Relaxed structures from a DFT study of Mg on Mo's site at the ⟨100⟩ edge dislocation in Mo (Im-3m)

They can include metastable forms and reference structures, such as a clean host or a free molecule. Learned potentials proposed many of the starting structures, and made any amorphous part.

The defect in the dipole's cell (MgMo587), relaxed in PBEsol with the first 380 atoms held:
588
Lattice="33.1361 0 0 0.0801 30.9729 2.2131 0 0 8.8525" pbc="T T T"
Mo 2.434 0.115 2.214
Mo 5.752 0.269 2.214
Mo 12.323 0.321 2.215
Mo 9.05 0.395 2.215
Mo 30.522 2.029 2.214
Mo 0.67 2.172 2.214
Mo 3.99 2.324 2.214
Mo 14.122 2.3 2.215
Mo 7.349 2.524 2.214
Mo 10.694 2.629 2.215
Mo 25.617 4.036 2.215
Mo 19.206 4.133 2.215
Mo 28.83 4.128 2.214
Mo 15.973 4.303 2.215
Mo 32.056 4.253 2.214
Mo 2.166 4.386 2.214
Mo 5.458 4.538 2.214
Mo 12.685 4.525 2.216
Mo 8.857 4.796 2.215
Mo 24.039 6.228 2.215
Mo 20.884 6.273 2.215
Mo 27.196 6.273 2.215
Mo 17.724 6.394 2.215
Mo 30.359 6.372 2.214
Mo 0.39 6.494 2.215
Mo 3.573 6.622 2.215
Mo 11.289 6.626 2.218
Mo 14.548 6.554 2.215
Mo 6.757 6.777 2.215
Mo 19.416 8.543 2.215
Mo 22.511 8.459 2.215
Mo 25.614 8.457 2.215
Mo 28.721 8.528 2.214
Mo 31.82 8.642 2.214
Mo 16.344 8.687 2.215
Mo 1.76 8.773 2.214
Mo 13.34 8.846 2.216
Mo 4.787 8.926 2.214
Mo 7.712 9.121 2.216
Mo 10.466 9.086 2.216
Mo 21.018 10.728 2.215
Mo 24.078 10.677 2.214
Mo 27.144 10.715 2.214
Mo 30.202 10.817 2.214
Mo 17.98 10.856 2.215
Mo 0.104 10.951 2.214
Mo 14.979 11.032 2.215
Mo 3.113 11.105 2.214
Mo 12.019 11.245 2.215
Mo 6.087 11.284 2.215
Mo 9.059 11.44 2.216
Mo 22.566 12.93 2.214
Mo 25.606 12.921 2.214
Mo 19.54 13.039 2.215
Mo 28.644 13.005 2.214
Mo 31.664 13.139 2.214
Mo 16.539 13.212 2.215
Mo 1.531 13.295 2.214
Mo 13.554 13.409 2.215
Mo 4.524 13.46 2.214
Mo 7.526 13.598 2.215
Mo 10.556 13.59 2.215
Mo 30.127 15.33 2.214
Mo 33.128 15.487 2.214
Mo 2.993 15.645 2.214
Mo 15.066 15.583 2.214
Mo 6.005 15.781 2.215
Mo 9.036 15.83 2.215
Mo 12.066 15.757 2.214
Mo 31.589 17.68 2.214
Mo 1.456 17.835 2.215
Mo 4.477 17.969 2.215
Mo 10.555 18.044 2.214
Mo 7.514 18.054 2.215
Mo 33.016 20.023 2.215
Mo 2.918 20.157 2.215
Mo 12.102 20.246 2.214
Mo 5.977 20.26 2.215
Mo 9.043 20.297 2.214
Mo 1.3 22.333 2.214
Mo 4.4 22.446 2.214
Mo 7.506 22.517 2.214
Mo 10.61 22.515 2.213
Mo 2.761 24.602 2.214
Mo 5.925 24.702 2.214
Mo 9.081 24.747 2.214
Mo 1.064 26.721 2.214
Mo 4.29 26.847 2.214
Mo 7.504 26.938 2.214
Mo 10.705 26.945 2.214
Mo 32.45 28.802 2.214
Mo 2.599 28.945 2.214
Mo 5.874 29.08 2.214
Mo 12.366 29.101 2.214
Mo 9.124 29.161 2.214
Mo 0.778 0.038 4.427
Mo 4.091 0.192 4.427
Mo 7.407 0.346 4.428
Mo 10.68 0.395 4.428
Mo 28.881 1.958 4.428
Mo 32.161 2.1 4.427
Mo 2.322 2.247 4.427
Mo 15.801 2.174 4.428
Mo 5.661 2.414 4.427
Mo 12.339 2.514 4.428
Mo 9 2.595 4.428
Mo 24.013 4.018 4.428
Mo 20.811 4.069 4.428
Mo 27.222 4.077 4.428
Mo 17.583 4.215 4.428
Mo 30.44 4.188 4.428
Mo 0.538 4.319 4.428
Mo 14.342 4.405 4.428
Mo 3.791 4.456 4.427
Mo 7.144 4.661 4.428
Mo 10.455 4.899 4.429
Mo 22.459 6.238 4.428
Mo 25.615 6.241 4.428
Mo 19.301 6.326 4.428
Mo 28.774 6.317 4.427
Mo 31.938 6.432 4.428
Mo 16.128 6.475 4.428
Mo 1.97 6.557 4.427
Mo 12.932 6.615 4.43
Mo 5.148 6.69 4.428
Mo 8.415 6.878 4.427
Mo 24.06 8.447 4.428
Mo 20.96 8.493 4.428
Mo 27.167 8.486 4.428
Mo 17.872 8.609 4.428
Mo 30.271 8.582 4.427
Mo 0.225 8.705 4.427
Mo 3.281 8.844 4.428
Mo 14.824 8.769 4.429
Mo 11.86 8.926 4.429
Mo 6.259 9.002 4.428
Mo 9.098 9.301 4.43
Mo 22.546 10.692 4.428
Mo 25.611 10.685 4.427
Mo 19.496 10.786 4.428
Mo 28.675 10.76 4.427
Mo 16.474 10.94 4.428
Mo 31.725 10.88 4.427
Mo 1.613 11.026 4.427
Mo 13.495 11.123 4.428
Mo 4.602 11.191 4.428
Mo 7.555 11.398 4.428
Mo 10.557 11.389 4.429
Mo 24.086 12.912 4.427
Mo 21.05 12.973 4.428
Mo 27.127 12.953 4.427
Mo 18.036 13.118 4.428
Mo 30.156 13.068 4.427
Mo 0.031 13.216 4.427
Mo 15.046 13.31 4.428
Mo 3.028 13.378 4.427
Mo 6.022 13.54 4.428
Mo 12.062 13.508 4.428
Mo 9.043 13.622 4.428
Mo 28.623 15.259 4.427
Mo 31.628 15.407 4.428
Mo 1.492 15.567 4.427
Mo 4.498 15.715 4.428
Mo 13.567 15.676 4.427
Mo 7.518 15.821 4.428
Mo 10.553 15.811 4.428
Mo 33.089 17.759 4.428
Mo 2.965 17.906 4.428
Mo 5.994 18.022 4.428
Mo 12.071 18.002 4.427
Mo 9.035 18.062 4.428
Mo 1.396 20.094 4.428
Mo 4.446 20.214 4.428
Mo 7.51 20.289 4.427
Mo 10.575 20.283 4.427
Mo 2.85 22.392 4.428
Mo 5.954 22.488 4.427
Mo 9.06 22.527 4.427
Mo 1.182 24.542 4.427
Mo 4.346 24.657 4.427
Mo 7.506 24.734 4.427
Mo 10.661 24.736 4.427
Mo 2.68 26.786 4.427
Mo 5.898 26.898 4.427
Mo 9.107 26.956 4.427
Mo 0.96 28.874 4.427
Mo 4.24 29.016 4.427
Mo 7.503 29.132 4.427
Mo 10.745 29.151 4.428
Mo 32.342 30.936 4.427
Mo 2.434 0.115 6.641
Mo 5.753 0.269 6.64
Mo 12.323 0.321 6.641
Mo 9.05 0.395 6.641
Mo 30.522 2.029 6.641
Mo 0.67 2.172 6.641
Mo 3.99 2.324 6.64
Mo 14.122 2.3 6.641
Mo 7.349 2.524 6.641
Mo 10.694 2.629 6.641
Mo 25.617 4.036 6.641
Mo 19.206 4.133 6.641
Mo 28.83 4.128 6.641
Mo 15.973 4.303 6.641
Mo 32.056 4.253 6.641
Mo 2.166 4.386 6.641
Mo 5.458 4.538 6.64
Mo 12.685 4.525 6.642
Mo 8.857 4.797 6.641
Mo 24.039 6.228 6.641
Mo 20.884 6.273 6.641
Mo 27.196 6.273 6.641
Mo 17.724 6.394 6.641
Mo 30.359 6.372 6.64
Mo 0.39 6.494 6.641
Mo 3.573 6.622 6.641
Mo 11.289 6.626 6.643
Mo 14.548 6.554 6.642
Mo 6.757 6.777 6.641
Mo 19.416 8.543 6.641
Mo 22.511 8.459 6.641
Mo 25.614 8.457 6.641
Mo 28.721 8.528 6.641
Mo 31.82 8.642 6.64
Mo 16.344 8.687 6.642
Mo 1.76 8.773 6.64
Mo 13.34 8.846 6.643
Mo 4.787 8.926 6.641
Mo 7.712 9.121 6.642
Mo 10.466 9.086 6.643
Mo 21.018 10.728 6.641
Mo 24.078 10.677 6.641
Mo 27.144 10.715 6.64
Mo 30.202 10.817 6.64
Mo 17.98 10.856 6.641
Mo 0.104 10.951 6.64
Mo 14.979 11.032 6.641
Mo 3.113 11.105 6.64
Mo 12.019 11.245 6.641
Mo 6.087 11.284 6.641
Mo 9.059 11.44 6.642
Mo 22.566 12.93 6.641
Mo 25.606 12.921 6.64
Mo 19.54 13.039 6.641
Mo 28.644 13.005 6.64
Mo 31.664 13.139 6.64
Mo 16.539 13.212 6.641
Mo 1.531 13.295 6.64
Mo 13.554 13.409 6.641
Mo 4.524 13.46 6.64
Mo 7.526 13.598 6.641
Mo 10.556 13.59 6.641
Mo 30.127 15.33 6.64
Mo 33.128 15.487 6.64
Mo 2.993 15.645 6.641
Mo 15.066 15.583 6.64
Mo 6.005 15.781 6.641
Mo 9.036 15.83 6.641
Mo 12.066 15.757 6.641
Mo 31.589 17.68 6.641
Mo 1.456 17.835 6.641
Mo 4.477 17.969 6.641
Mo 10.555 18.044 6.64
Mo 7.514 18.054 6.641
Mo 33.016 20.023 6.641
Mo 2.918 20.157 6.641
Mo 12.102 20.246 6.64
Mo 5.977 20.26 6.641
Mo 9.043 20.297 6.64
Mo 1.3 22.333 6.641
Mo 4.4 22.446 6.641
Mo 7.506 22.517 6.64
Mo 10.61 22.515 6.64
Mo 2.761 24.602 6.641
Mo 5.925 24.702 6.64
Mo 9.081 24.747 6.64
Mo 1.064 26.721 6.64
Mo 4.29 26.847 6.64
Mo 7.504 26.938 6.64
Mo 10.705 26.945 6.64
Mo 32.45 28.802 6.641
Mo 2.599 28.945 6.64
Mo 5.874 29.08 6.64
Mo 12.366 29.101 6.641
Mo 9.124 29.161 6.64
Mo 0.778 0.038 8.854
Mo 4.091 0.192 8.854
Mo 7.407 0.346 8.854
Mo 10.68 0.395 8.855
Mo 28.881 1.958 8.855
Mo 32.161 2.1 8.854
Mo 2.322 2.247 8.854
Mo 15.801 2.174 8.855
Mo 5.661 2.414 8.854
Mo 12.339 2.514 8.855
Mo 9 2.595 8.855
Mo 24.013 4.018 8.855
Mo 20.811 4.069 8.854
Mo 27.222 4.077 8.854
Mo 17.583 4.215 8.854
Mo 30.44 4.188 8.854
Mo 0.538 4.319 8.854
Mo 14.341 4.405 8.855
Mo 3.791 4.456 8.854
Mo 7.144 4.661 8.855
Mo 10.456 4.897 8.856
Mo 22.459 6.238 8.855
Mo 25.615 6.241 8.855
Mo 19.301 6.326 8.855
Mo 28.774 6.317 8.854
Mo 31.938 6.432 8.855
Mo 16.128 6.475 8.855
Mo 1.97 6.557 8.854
Mo 12.932 6.615 8.857
Mo 5.148 6.69 8.855
Mo 8.415 6.878 8.854
Mo 24.06 8.447 8.855
Mo 20.96 8.493 8.855
Mo 27.167 8.486 8.854
Mo 17.872 8.609 8.855
Mo 30.271 8.582 8.854
Mo 0.225 8.705 8.854
Mo 3.281 8.844 8.854
Mo 14.824 8.769 8.856
Mo 11.86 8.926 8.856
Mo 6.259 9.002 8.855
Mo 9.098 9.301 8.856
Mo 22.546 10.692 8.854
Mo 25.611 10.685 8.854
Mo 19.496 10.786 8.855
Mo 28.675 10.76 8.854
Mo 16.474 10.94 8.855
Mo 31.725 10.88 8.854
Mo 1.613 11.026 8.854
Mo 13.495 11.123 8.855
Mo 4.602 11.192 8.854
Mo 7.555 11.398 8.854
Mo 10.557 11.389 8.855
Mo 24.086 12.912 8.854
Mo 21.05 12.973 8.854
Mo 27.127 12.953 8.854
Mo 18.036 13.118 8.855
Mo 30.156 13.068 8.854
Mo 0.031 13.216 8.854
Mo 15.046 13.31 8.855
Mo 3.028 13.378 8.854
Mo 6.022 13.54 8.855
Mo 12.062 13.508 8.855
Mo 9.043 13.622 8.855
Mo 28.623 15.259 8.854
Mo 31.628 15.407 8.854
Mo 1.492 15.567 8.854
Mo 4.498 15.715 8.855
Mo 13.567 15.676 8.854
Mo 7.518 15.821 8.855
Mo 10.553 15.811 8.854
Mo 33.089 17.759 8.855
Mo 2.965 17.906 8.854
Mo 5.994 18.022 8.855
Mo 12.071 18.002 8.854
Mo 9.035 18.062 8.854
Mo 1.396 20.094 8.855
Mo 4.446 20.214 8.854
Mo 7.51 20.289 8.854
Mo 10.575 20.283 8.854
Mo 2.85 22.392 8.854
Mo 5.954 22.488 8.854
Mo 9.06 22.527 8.854
Mo 1.182 24.542 8.854
Mo 4.346 24.657 8.854
Mo 7.506 24.734 8.854
Mo 10.661 24.736 8.853
Mo 2.68 26.786 8.854
Mo 5.898 26.898 8.854
Mo 9.107 26.956 8.854
Mo 0.96 28.874 8.854
Mo 4.24 29.016 8.854
Mo 7.503 29.132 8.854
Mo 10.745 29.151 8.854
Mo 32.342 30.936 8.854
Mo 15.682 0.057 2.215
Mo 24.001 1.825 2.213
Mo 20.751 1.889 2.213
Mo 27.25 1.897 2.217
Mo 17.467 2.064 2.215
Mo 22.417 4.036 2.215
Mo 24.09 15.137 2.214
Mo 21.054 15.201 2.214
Mo 27.116 15.199 2.214
Mo 18.052 15.383 2.214
Mo 22.567 17.356 2.214
Mo 25.6 17.374 2.214
Mo 19.551 17.529 2.214
Mo 28.597 17.521 2.215
Mo 16.574 17.759 2.214
Mo 13.577 17.936 2.214
Mo 24.073 19.508 2.213
Mo 21.069 19.625 2.213
Mo 27.023 19.712 2.214
Mo 18.138 19.942 2.213
Mo 30.001 19.874 2.214
Mo 15.138 20.119 2.214
Mo 22.597 21.563 2.213
Mo 25.364 21.915 2.213
Mo 19.795 22.12 2.213
Mo 28.317 22.055 2.214
Mo 31.353 22.203 2.215
Mo 16.776 22.279 2.213
Mo 13.707 22.435 2.213
Mg 22.317 24.198 2.213
Mo 26.338 24.234 2.213
Mo 18.598 24.415 2.213
Mo 29.536 24.357 2.214
Mo 32.725 24.48 2.214
Mo 15.418 24.582 2.214
Mo 12.245 24.704 2.214
Mo 24.27 26.266 2.214
Mo 20.549 26.401 2.215
Mo 27.666 26.45 2.215
Mo 30.951 26.589 2.214
Mo 17.189 26.664 2.214
Mo 13.931 26.841 2.214
Mo 22.422 28.422 2.214
Mo 25.759 28.467 2.215
Mo 19.05 28.652 2.214
Mo 29.132 28.654 2.215
Mo 15.674 28.905 2.215
Mo 24.071 30.594 2.214
Mo 20.793 30.681 2.214
Mo 27.373 30.711 2.215
Mo 17.447 30.908 2.214
Mo 30.688 30.86 2.215
Mo 13.988 0.191 4.428
Mo 22.378 1.842 4.428
Mo 25.622 1.845 4.428
Mo 19.111 1.966 4.427
Mo 22.571 15.156 4.428
Mo 25.607 15.152 4.429
Mo 19.55 15.283 4.43
Mo 16.557 15.483 4.428
Mo 24.084 17.344 4.429
Mo 21.054 17.435 4.43
Mo 27.099 17.444 4.428
Mo 30.091 17.601 4.428
Mo 18.066 17.652 4.427
Mo 15.081 17.856 4.427
Mo 25.554 19.6 4.425
Mo 19.616 19.818 4.432
Mo 28.511 19.79 4.429
Mo 16.641 20.029 4.428
Mo 31.504 19.951 4.427
Mo 13.623 20.191 4.426
Mo 23.991 21.724 4.407
Mo 21.23 21.995 4.434
Mo 26.841 21.989 4.422
Mo 29.827 22.135 4.426
Mo 18.289 22.196 4.423
Mo 32.891 22.27 4.428
Mo 15.248 22.368 4.425
Mo 12.162 22.484 4.427
Mo 20.183 24.331 4.438
Mo 27.965 24.292 4.424
Mo 31.146 24.418 4.427
Mo 17.003 24.498 4.422
Mo 13.825 24.652 4.427
Mo 22.443 26.226 4.405
Mo 25.987 26.341 4.441
Mo 29.328 26.523 4.428
Mo 18.847 26.551 4.431
Mo 32.581 26.655 4.427
Mo 15.56 26.758 4.426
Mo 12.318 26.906 4.427
Mo 24.082 28.395 4.444
Mo 20.756 28.513 4.425
Mo 27.454 28.568 4.429
Mo 30.8 28.729 4.428
Mo 17.352 28.788 4.428
Mo 14.014 29.01 4.427
Mo 22.437 30.622 4.428
Mo 25.714 30.631 4.429
Mo 19.133 30.786 4.423
Mo 29.028 30.783 4.429
Mo 22.565 19.539 4.451
Mo 24.715 24.168 4.488
Mo 15.682 0.057 6.641
Mo 24.001 1.825 6.642
Mo 20.751 1.889 6.641
Mo 27.25 1.897 6.639
Mo 17.467 2.064 6.64
Mo 22.417 4.036 6.641
Mo 24.089 15.141 6.64
Mo 21.055 15.207 6.64
Mo 27.117 15.198 6.64
Mo 18.051 15.385 6.641
Mo 22.567 17.363 6.64
Mo 25.596 17.384 6.64
Mo 19.559 17.545 6.64
Mo 28.596 17.519 6.641
Mo 16.575 17.757 6.64
Mo 13.578 17.936 6.64
Mo 24.067 19.54 6.64
Mo 21.088 19.69 6.64
Mo 27.031 19.703 6.64
Mo 18.128 19.929 6.64
Mo 30.003 19.875 6.641
Mo 15.136 20.12 6.64
Mo 22.645 21.813 6.639
Mo 25.387 21.874 6.639
Mo 19.78 22.09 6.639
Mo 28.319 22.059 6.64
Mo 31.353 22.203 6.641
Mo 16.779 22.288 6.64
Mo 13.709 22.435 6.64
Mo 21.845 24.228 6.638
Mo 26.349 24.222 6.64
Mo 18.612 24.406 6.64
Mo 29.545 24.353 6.64
Mo 32.728 24.48 6.641
Mo 15.421 24.582 6.64
Mo 12.246 24.704 6.64
Mo 23.992 26.155 6.641
Mo 20.559 26.431 6.639
Mo 27.673 26.447 6.641
Mo 30.955 26.588 6.641
Mo 17.197 26.659 6.64
Mo 13.932 26.842 6.64
Mo 22.408 28.418 6.641
Mo 25.733 28.438 6.64
Mo 19.041 28.666 6.64
Mo 29.136 28.654 6.641
Mo 15.673 28.902 6.641
Mo 24.073 30.603 6.641
Mo 20.789 30.688 6.64
Mo 27.365 30.702 6.641
Mo 17.447 30.907 6.64
Mo 30.685 30.861 6.641
Mo 21.054 17.435 8.849
Mo 22.565 19.54 8.828
Mo 19.616 19.818 8.848
Mo 21.23 21.996 8.845
Mo 24.717 24.167 8.794
Mo 20.184 24.331 8.838
Mo 25.987 26.342 8.84
Mo 18.848 26.551 8.849
Mo 24.082 28.395 8.837
Mo 13.987 0.191 8.854
Mo 22.378 1.841 8.854
Mo 25.622 1.847 8.854
Mo 19.112 1.968 8.853
Mo 22.571 15.156 8.853
Mo 25.607 15.152 8.851
Mo 19.55 15.283 8.852
Mo 16.557 15.483 8.854
Mo 24.084 17.345 8.851
Mo 27.099 17.443 8.853
Mo 30.091 17.601 8.854
Mo 18.067 17.652 8.854
Mo 15.081 17.856 8.853
Mo 25.553 19.6 8.855
Mo 28.511 19.79 8.852
Mo 16.64 20.029 8.852
Mo 31.504 19.951 8.855
Mo 13.623 20.191 8.854
Mo 23.992 21.724 8.871
Mo 26.841 21.988 8.858
Mo 29.827 22.135 8.855
Mo 18.289 22.195 8.855
Mo 32.891 22.27 8.854
Mo 15.248 22.368 8.854
Mo 12.162 22.484 8.853
Mo 27.965 24.292 8.856
Mo 31.146 24.418 8.854
Mo 17.004 24.498 8.858
Mo 13.826 24.652 8.852
Mo 22.443 26.225 8.874
Mo 29.328 26.523 8.853
Mo 32.582 26.654 8.854
Mo 15.56 26.758 8.855
Mo 12.318 26.906 8.853
Mo 20.755 28.513 8.855
Mo 27.454 28.568 8.853
Mo 30.799 28.729 8.854
Mo 17.352 28.788 8.853
Mo 14.014 29.01 8.854
Mo 22.437 30.622 8.854
Mo 25.714 30.63 8.852
Mo 19.134 30.786 8.857
Mo 29.028 30.783 8.853
